Relaxed crystal structures

Ba3Lu2O6 (P42/ncm), relaxed in r2SCAN:
{"group": "P4_2/ncm", "origin": 2, "cell": {"a": 6.078, "c": 21.429}, "sites": [["Ba", "4d", 0, 0, 0], ["Ba", "8i", 0.0033, 0.0033, 0.1826], ["Lu", "8i", -0.0012, -0.0012, 0.3981], ["O", "8i", 0.9836, 0.9836, 0.3021], ["O", "8f", 0.75, 0.25, 0.0838], ["O", "4e", 0.25, 0.25, 0.0801], ["O", "4e", 0.25, 0.25, 0.4122]]}
